Relaxed structures: amorphous Sb50As20S30

A learned potential made each cell by melting and quenching, and DFT then relaxed it at 0 K.

A cell of the glass, with its volume free (20 As, 30 S and 50 Sb atoms), relaxed in r2SCAN+rVV10:
100
Lattice="14.1517 0 0 0 14.1517 0 0 0 14.1517" pbc="T T T"
Sb 1.888 9.886 0.009
S 8.45 1.725 0.146
Sb 6.074 0.922 0.52
As 11.49 13.442 0.607
Sb 8.306 6.933 0.887
As 12.333 7.35 0.922
Sb 6.897 10.7 0.892
Sb 1.204 12.542 0.98
Sb 11.836 3.158 1.262
As 3.176 2.228 1.512
Sb 10.284 8.936 1.748
S 1.854 4.076 1.809
Sb 4.426 9.55 1.879
Sb 3.636 5.861 2.002
As 3.632 13.145 1.991
Sb 0.023 8.977 2.126
As 5.491 2.94 2.161
Sb 7.239 13.155 2.335
Sb 9.255 2.481 2.381
Sb 11.968 5.548 2.888
Sb 10.506 12.665 3.048
Sb 9.09 5.323 3.138
Sb 13.27 1.485 3.23
As 2.122 7.75 3.239
As 2.78 0.738 3.502
As 5.944 8.038 3.555
Sb 7.616 10.084 3.711
As 3.757 11.373 3.696
Sb 0.412 11.484 4.348
S 12.11 11.227 4.387
As 11.057 0.738 4.488
As 5.947 12.101 4.49
Sb 4.961 2.008 4.626
S 3.357 4.832 4.647
Sb 0.936 5.699 4.553
S 7.195 0.982 5.071
S 13.732 3.035 5.076
S 6.568 4.95 5.379
S 8.849 7.94 5.367
As 12.893 7.729 5.524
As 4.656 8.453 5.594
S 0.424 13.429 5.959
Sb 0.552 9.447 6.486
Sb 12.186 13.434 6.542
Sb 2.284 2.152 6.638
Sb 11.631 3.719 6.581
Sb 4.606 5.905 6.555
Sb 8.545 5.871 6.614
Sb 10.898 9.475 6.71
Sb 8.471 12.53 6.83
S 3.911 0.271 6.974
S 1.308 5.772 7.005
Sb 7.676 2.239 7.149
Sb 6.607 9.052 7.377
Sb 13.064 6.131 7.685
As 3.917 11.304 7.823
S 12.987 10.545 7.892
S 9.191 0.443 7.978
As 12.684 1.654 7.985
S 3.652 3.446 8.311
S 7.041 6.829 8.329
S 10.599 7.708 8.431
S 9.687 11.222 8.473
Sb 6.128 12.623 8.565
As 0.803 1.456 8.736
Sb 5.274 1.344 8.835
S 10.214 3.808 8.977
Sb 4.125 8.981 9.018
Sb 2.077 12.566 9.326
Sb 1.35 3.974 9.544
Sb 14.135 8.36 9.83
S 6.675 3.994 9.883
Sb 11.456 2.263 10.318
Sb 10.353 8.913 10.629
Sb 7.439 11.183 10.654
S 1.678 6.82 10.847
S 13.092 4.076 11.058
As 3.608 13.722 11.14
Sb 8.954 6.385 11.221
Sb 1.076 10.626 11.285
Sb 9.203 13.408 11.257
S 7.199 0.742 11.4
Sb 5.263 5.4 11.394
S 4.137 9.57 11.443
Sb 12.723 12.017 11.5
S 2.471 3.254 11.621
S 12.477 8.058 11.647
Sb 8.018 3.093 11.816
S 13.672 0.11 11.878
S 6.817 7.348 11.863
Sb 5.034 11.711 12.283
Sb 1.718 0.28 13.023
Sb 0.462 3.635 13.038
S 6.16 3.991 13.209
Sb 1.035 6.582 13.188
S 9.862 5.843 13.49
As 10.253 10.302 13.534
S 3.43 6.497 13.718
As 9.272 12.591 13.876
As 12.486 11.264 14.07

A cell of the glass, with its volume free (20 As, 30 S and 50 Sb atoms), relaxed in r2SCAN+rVV10:
100
Lattice="14.1522 0 0 0 14.1522 0 0 0 14.1522" pbc="T T T"
S 4.383 8.583 0.206
Sb 6.308 0.374 0.264
S 13.823 11.633 0.33
Sb 3.741 10.933 0.6
Sb 13.205 4.381 0.725
Sb 11.145 7.486 0.694
S 10.792 13.79 0.706
Sb 1.044 7.897 0.821
Sb 7.138 8.822 0.772
Sb 5.053 4.885 0.922
S 9.651 9.35 1.377
S 1.479 4.201 1.692
Sb 4.479 2.039 1.782
S 13.057 8.589 1.849
Sb 9.386 3.144 2.117
S 12.462 2.505 2.24
As 2.036 9.898 2.36
Sb 1.691 13.854 2.391
As 0.242 11.6 2.549
S 10.291 6.21 2.64
As 7.463 14.085 2.804
Sb 5.563 11.023 2.949
Sb 11.216 13.399 3.105
Sb 8.63 11.782 3.435
As 6.927 7.378 3.475
As 4.705 8.566 3.578
Sb 5.27 5.331 3.703
As 9.394 1.066 3.76
As 7.264 3.555 3.974
Sb 5.736 1.336 4.34
Sb 13.774 3.117 4.31
Sb 10.721 7.913 4.374
As 0.865 0.663 4.757
Sb 4.091 12.655 4.784
S 12.282 6.233 5.27
As 2.131 10.901 5.266
S 3.283 3.266 5.509
As 8.296 7.201 5.524
As 11.694 2.307 5.799
As 13.407 13.169 5.8
Sb 3.481 8.672 5.921
S 13.36 9.571 5.999
Sb 8.654 4.217 6.185
Sb 8.268 12.273 6.246
As 10.779 11.405 6.439
As 7.7 9.466 6.497
Sb 2.67 1.217 6.736
S 5.364 6.15 6.791
Sb 13.974 7.382 6.806
Sb 8.776 1.085 6.957
Sb 3.036 5.237 7.086
S 0.145 4.183 7.295
As 12.777 0.812 7.361
Sb 0.535 11.319 7.458
Sb 11.81 4.341 7.686
Sb 10.074 9.066 7.723
Sb 4.565 11.996 7.654
Sb 5.456 9.308 7.951
Sb 6.735 4.765 8.324
Sb 6.346 1.139 8.574
Sb 0.646 2.085 8.688
As 11.395 12.068 8.714
S 12.387 7.194 8.751
S 8.579 6.251 8.983
Sb 10.723 0.476 9.118
S 1.43 13.479 9.102
S 3.391 4.046 9.177
As 6.617 12.708 9.221
Sb 1.949 7.7 9.324
S 11.943 3.12 9.777
Sb 9.458 10.854 10.02
As 3.5 10.91 10.372
Sb 1.351 5.094 10.453
Sb 13.617 8.473 10.563
Sb 3.732 0.55 10.733
Sb 7.7 7.889 10.754
Sb 7.304 2.613 10.883
Sb 1.233 12.154 11.189
Sb 11.078 5.501 11.312
As 5.163 12.494 11.277
Sb 3.531 8.529 11.794
S 12.2 12.998 11.809
S 6.302 6.268 12.006
S 9.777 7.741 12.036
S 8.367 13.36 11.973
S 13.258 6.536 12.088
Sb 9.569 1.356 12.321
S 5.302 1.905 12.268
Sb 11.294 10.693 12.299
S 2.692 5.437 12.468
S 2.189 14.007 12.574
S 1.294 9.176 12.778
S 7.232 10.129 12.796
S 13.989 3.075 12.953
S 10.789 4.211 13.353
Sb 2.186 3.293 13.706
Sb 8.996 11.716 13.797
Sb 13.118 13.923 13.963
As 7.906 2.45 14.142
Sb 7.594 6.017 14.085

A cell of the glass, with its volume free (20 As, 30 S and 50 Sb atoms), relaxed in r2SCAN+rVV10:
100
Lattice="13.9964 0 0 0 13.9964 0 0 0 13.9964" pbc="T T T"
As 11.795 5.569 0.727
Sb 13.052 12.239 0.763
Sb 1.082 7.687 0.976
S 3.215 0.829 1.121
Sb 2.78 3.458 1.114
S 5.668 6.334 1.053
Sb 5.51 12.07 1.133
S 7.839 11.363 1.279
S 11.01 1.87 1.587
S 0.471 3.032 1.771
S 10.788 12.13 1.84
As 3.88 10.075 2.03
Sb 5.884 1.966 2.118
Sb 9.444 4.385 2.156
S 2.572 6.103 2.242
Sb 9.025 0.526 2.277
Sb 5.993 8.361 2.475
As 12.875 5.964 2.941
S 8.437 6.447 3.136
Sb 1.368 11.983 3.09
Sb 11.929 8.463 3.18
Sb 8.705 10.104 3.354
S 7.959 2.575 3.502
As 4.108 3.534 3.468
Sb 5.208 13.578 3.614
Sb 13.485 13.829 4.113
As 2.836 1.579 4.248
As 11.354 4.442 4.175
Sb 0.461 2.823 4.297
Sb 10.91 11.966 4.327
Sb 1.527 5.673 4.47
Sb 2.072 8.93 4.471
S 9.77 0.16 4.568
S 4.973 7.359 4.555
S 6.794 10.777 4.712
As 13.591 9.747 4.831
Sb 9.467 6.101 5.335
S 10.654 8.299 5.279
Sb 3.165 11.566 5.379
Sb 7.084 13.359 5.868
Sb 6.333 4.563 6.111
Sb 5.644 8.944 6.392
Sb 0.725 13.651 6.662
Sb 3.428 1.894 6.845
As 6.117 1.956 6.842
S 9.682 2.856 6.929
Sb 3.535 4.803 6.884
Sb 12.972 5.268 6.897
S 7.879 8.039 6.922
S 1.878 8.191 7.016
Sb 13.408 8.2 7.15
As 13.736 2.065 7.367
Sb 11.247 1.007 7.587
S 5.377 12.704 7.575
Sb 13.443 11.379 7.941
S 9.28 11.893 7.906
S 10.905 6.086 8.042
Sb 2.367 10.685 8.168
S 4.64 7.464 8.382
Sb 7.218 6.041 8.488
Sb 10.4 9.982 8.917
Sb 6.709 10.932 8.872
Sb 9.544 4.202 8.967
Sb 0.899 4.972 9.115
Sb 6.042 1.241 9.466
As 3.784 4.512 9.659
S 2.43 12.869 9.683
As 3.159 2.175 9.865
S 11.297 1.431 9.973
Sb 0.382 2.27 9.987
As 6.217 3.795 10.042
Sb 4.292 9.319 9.977
S 8.499 8.966 10.293
As 13.411 12.583 10.344
Sb 9.045 13.743 10.402
Sb 0.73 7.546 10.528
As 11.097 11.802 10.835
Sb 11.886 7.285 11.024
S 7.037 12.19 10.974
S 11.832 4.87 11.332
As 0.095 10.477 11.571
Sb 3.67 12.112 11.644
Sb 8.437 6.189 11.975
Sb 3.312 0.88 12.649
S 5.806 1.095 12.561
Sb 8.557 10.031 12.599
Sb 5.908 3.572 12.667
Sb 1.684 5.952 12.726
Sb 5.63 7.058 12.691
S 9.173 0.068 12.921
S 6.152 9.448 12.907
As 11.941 10.564 12.853
Sb 11.092 1.589 13.112
S 8.293 3.934 13.149
Sb 13.413 4.177 13.147
S 13.172 0.202 13.281
As 1.708 11.317 13.32
As 11.741 7.845 13.661
As 3.01 9.241 13.877
As 9.275 7.781 13.967

A cell of the glass, with its volume free (20 As, 30 S and 50 Sb atoms), relaxed in r2SCAN+rVV10:
100
Lattice="14.1743 0 0 0 14.1743 0 0 0 14.1743" pbc="T T T"
Sb 13.735 13.833 0.008
As 13.126 3.521 0.154
Sb 2.593 0.144 0.348
As 8.904 9.84 0.568
Sb 7.157 1.764 0.714
As 10.735 6.648 0.683
S 5.252 4.983 0.837
As 9.081 13.989 0.898
S 1.526 5.606 1.083
Sb 3.209 3.844 1.393
Sb 5.655 13.397 1.497
S 9.841 3.186 1.628
Sb 8.358 5.925 1.723
Sb 6.938 8.401 1.69
As 10.944 1.221 1.767
As 13.925 11.159 1.906
Sb 2.707 8.25 2.096
As 10.795 9.319 2.07
As 11.491 11.673 2.174
Sb 13.994 8.516 2.491
S 3.227 10.678 2.591
As 8.088 12.517 2.606
As 2.326 1.098 2.829
S 12.411 5.675 3.433
Sb 14.059 3.872 3.671
As 0.133 0.352 3.758
Sb 6.644 1.932 3.766
Sb 4.432 14.166 4.083
As 8.747 6.679 4.229
S 1.628 5.476 4.309
Sb 10.77 0.761 4.421
Sb 9.672 9.216 4.459
Sb 14.103 11.991 4.452
As 8.2 14.026 4.512
As 11.393 12.295 4.618
Sb 10.55 4.863 4.815
Sb 4.923 5.976 4.783
Sb 3.156 10.877 5.028
S 11.804 8.752 5.542
S 5.345 9.645 5.532
S 7.692 3.073 5.748
Sb 3.016 4.037 5.733
As 1.687 8.664 5.708
S 13.637 3.2 6.058
Sb 0.933 1.18 6.224
Sb 7.016 5.284 6.61
Sb 3.886 7.634 6.901
S 5.578 12.99 7.048
Sb 11.185 6.568 7.103
S 13.467 13.867 7.267
Sb 0.086 6.049 7.678
S 2.569 5.35 7.824
S 9.044 7.548 7.85
Sb 9.025 10.141 7.791
Sb 11.955 10.583 7.775
Sb 5.676 10.654 7.828
S 9.236 13.04 7.775
Sb 7.248 0.419 7.903
S 4.745 2.269 7.892
Sb 1.04 10.059 7.927
S 3.199 11.203 8.158
S 10.659 4.352 8.317
Sb 5.416 4.464 8.948
S 1.363 2.124 9.196
Sb 12.805 4.051 9.453
Sb 8.016 3.361 9.589
Sb 13.704 0.278 9.68
Sb 3.491 1.029 9.679
Sb 12.012 8.308 9.74
Sb 0.694 7.891 9.815
S 12.052 12.133 9.944
S 10.549 1.27 10.018
S 8.977 10.31 10.222
Sb 9.714 12.985 10.243
S 6.527 7.214 10.303
S 6.701 13.965 10.281
S 1.349 12.888 10.375
S 4.775 9.875 10.741
Sb 8.609 5.999 10.756
S 12.277 5.556 11.344
As 4.23 2.826 11.611
Sb 6.76 1.808 11.778
Sb 6.936 9.471 11.872
Sb 4.38 12.038 11.858
Sb 11.803 9.645 12.346
Sb 0.345 11.705 12.29
Sb 10.793 1.305 12.424
As 13.422 1.794 12.545
Sb 5.234 5.942 12.686
S 7.513 5.065 12.846
Sb 0.355 5.31 12.929
As 9.694 8.076 13.132
S 6.426 11.723 13.169
As 2.465 2.53 13.302
Sb 2.441 8.548 13.36
Sb 10.768 12.651 13.354
Sb 10.718 4.306 13.452
As 2.572 11.182 13.675
Sb 13.781 8.011 13.793
S 5.523 8.248 13.803

A cell of the glass, with its volume free (20 As, 30 S and 50 Sb atoms), relaxed in r2SCAN+rVV10:
100
Lattice="14.0757 0 0 0 14.0757 0 0 0 14.0757" pbc="T T T"
As 4.45 8.846 0.073
S 11.994 2.532 0.402
Sb 13.388 4.551 0.507
Sb 8.514 10.712 0.486
Sb 9.597 3.115 0.594
S 10.723 13.415 0.561
S 5.149 10.93 0.665
Sb 10.778 7.074 0.844
Sb 1.512 11.237 0.776
S 0.632 0.76 0.903
Sb 7.998 7.967 1.192
S 3.322 4.589 1.31
Sb 13.682 9.131 1.35
S 3.368 8.181 1.939
Sb 10.939 11.277 1.928
As 7.406 14.004 1.958
Sb 2.685 0.646 2.354
Sb 9.993 0.84 2.415
Sb 4.961 6.278 2.358
As 2.33 3.333 2.848
As 7.402 11.671 2.788
Sb 10.495 4.958 2.885
Sb 13.615 4.097 3.366
S 6.087 3.11 3.513
As 8.032 5.692 3.643
S 13.556 12.195 3.64
S 6.221 8.794 3.663
Sb 13.207 0.588 3.837
Sb 5.783 0.753 3.861
As 13.944 6.681 3.862
As 10.46 8.985 4.036
As 9.492 12.398 3.972
S 2.851 11.071 4.117
S 1.585 0.744 4.582
S 4.23 5.96 4.688
As 11.589 6.88 4.733
Sb 8.121 7.965 5.011
As 9.093 2.273 5.06
Sb 3.764 3.56 5.105
Sb 4.197 9.441 5.508
Sb 1.001 11.801 5.584
Sb 7.552 4.259 5.837
As 7.686 0.396 5.86
S 14.065 9.474 5.887
Sb 10.693 10.995 5.909
S 12.148 0.495 6.01
Sb 5.966 11.686 5.973
Sb 1.559 6.697 6.054
S 1.636 4.266 6.421
Sb 11.188 2.97 6.576
Sb 4.029 13.576 7.071
As 5.937 1.48 7.245
S 9.542 4.995 7.296
Sb 11.511 7.165 7.537
S 5.686 7.73 7.7
As 9.492 8.863 7.766
As 12.882 9.65 7.807
S 2.756 9.785 7.795
Sb 9.131 12.759 7.887
S 7.144 11.276 8.11
S 0.851 0.632 8.299
S 0.736 6.596 8.537
Sb 13.241 12.942 8.597
S 10.784 1.878 8.777
Sb 7.762 7.135 8.947
Sb 3.113 5.694 9.135
Sb 4.65 9.355 9.289
S 4.188 12.885 9.419
Sb 7.055 0.809 9.593
Sb 0.788 9.011 9.604
Sb 8.886 3.064 9.877
Sb 0.025 3.432 9.916
Sb 10.394 9.808 10.229
S 5.689 4.555 10.359
Sb 2.167 14.061 10.439
As 9.407 12.261 10.522
Sb 4.733 2.228 10.579
As 0.659 11.795 10.576
S 3.654 7.555 10.705
Sb 11.344 6.507 10.798
S 2.008 4.52 11.01
Sb 11.583 13.661 11
Sb 7.673 9.156 11.054
S 12.315 4.356 11.399
S 14.042 1.708 11.704
As 13.306 8.128 11.724
Sb 9.491 1.368 12.178
Sb 5.028 11.849 12.409
Sb 5.478 5.511 12.648
As 7.747 7.08 12.74
As 9.745 5.644 12.834
As 2.47 9.691 12.886
Sb 13.566 12.331 12.939
S 3.328 13.452 12.982
Sb 11.952 9.952 13.146
Sb 7.168 13.844 13.235
Sb 5.03 1.796 13.469
Sb 1.354 2.65 13.567
Sb 1.075 7.439 13.581
S 6.736 3.731 13.714

A cell of the glass, with its volume free (20 As, 30 S and 50 Sb atoms), relaxed in r2SCAN+rVV10:
100
Lattice="14.089 0 0 0 14.089 0 0 0 14.089" pbc="T T T"
As 9.221 13.138 0.106
Sb 0.689 1.171 0.381
Sb 8.593 6.371 0.375
As 4.042 11.317 0.382
As 10.659 4.638 0.46
Sb 12.514 8.813 0.541
S 2.533 6.95 0.616
Sb 4.914 6.077 0.722
Sb 1.678 10.01 0.704
S 0.065 11.908 1.012
Sb 6.03 0.762 1.271
Sb 7.948 11.161 1.429
Sb 8.802 1.275 1.586
As 3.132 2.706 1.638
S 10.401 8.157 1.779
S 13.334 6.354 1.937
As 0.77 3.391 2.024
S 5.906 8.011 2.025
Sb 11.529 12.091 2.691
As 10.724 4.262 2.881
Sb 8.11 4.842 2.868
Sb 1.549 6.445 2.861
Sb 4.443 11.335 3.114
As 6.636 12.766 3.214
S 13.159 13.884 3.182
Sb 4.365 4.367 3.348
As 2.819 13.429 3.522
S 0.863 8.67 3.641
Sb 11.378 6.803 3.657
Sb 6.387 2.388 3.814
As 0.706 2.401 4.324
S 12.232 10.344 4.308
S 9.957 13.332 4.251
Sb 6.034 7.952 4.476
As 8.491 6.793 4.603
Sb 11.66 0.986 4.704
S 8.518 10.15 4.977
Sb 4.482 0.599 5.202
Sb 1.396 12.056 5.462
Sb 3.025 3.071 5.599
Sb 2.339 9.272 5.552
Sb 13.569 4.432 5.691
Sb 7.311 12.119 5.778
S 9.916 3.66 6.149
Sb 10.627 10.852 6.114
As 1.587 5.774 6.658
Sb 13.988 8.008 6.779
S 12.173 13.882 6.804
Sb 5.823 4.267 6.912
Sb 5.113 10.491 6.858
S 7.695 1.191 7.039
Sb 8.479 5.531 6.978
S 10.72 8.489 6.959
Sb 0.214 0.922 7.319
Sb 3.307 12.669 7.54
Sb 4.625 6.817 7.584
S 13.249 3.14 7.786
Sb 9.778 2.039 8.032
S 13.537 10.722 7.987
As 8.61 10.941 8.721
As 2.861 2.472 8.787
As 6.842 7.644 8.835
Sb 6.376 0.277 8.919
As 10.049 8.88 9.058
Sb 1.56 4.854 9.224
S 13.476 7.418 9.154
S 2.686 9.13 9.195
As 6.366 10.021 9.262
Sb 5.398 3.005 9.546
Sb 1.536 11.297 9.456
S 8.778 3.614 9.709
Sb 10.505 5.417 9.816
S 3.703 5.975 9.819
As 0.111 0.068 9.867
Sb 12.582 9.597 9.955
S 11.365 12.668 10.308
S 8.245 0.345 10.574
Sb 11.818 1.021 10.711
As 2.102 1.201 10.811
S 4.103 12.212 10.942
Sb 6.817 5.875 10.992
Sb 9.06 12.136 11.147
S 12.131 4.126 11.218
S 9.167 6.634 11.513
Sb 2.825 8.325 11.532
Sb 5.112 10.186 12.056
As 1.1 2.823 12.375
S 1.208 10.086 12.375
Sb 5.09 1.361 12.62
S 12.294 7.399 12.634
S 5.844 7.367 12.753
Sb 13.077 12.094 12.821
Sb 3.048 13.37 12.902
Sb 3.51 3.698 13.229
Sb 9.26 2.736 13.263
Sb 13.017 5.149 13.306
S 11.221 10.534 13.314
S 7.292 4.298 13.494
Sb 12.072 0.67 13.596
As 6.922 12.594 13.573
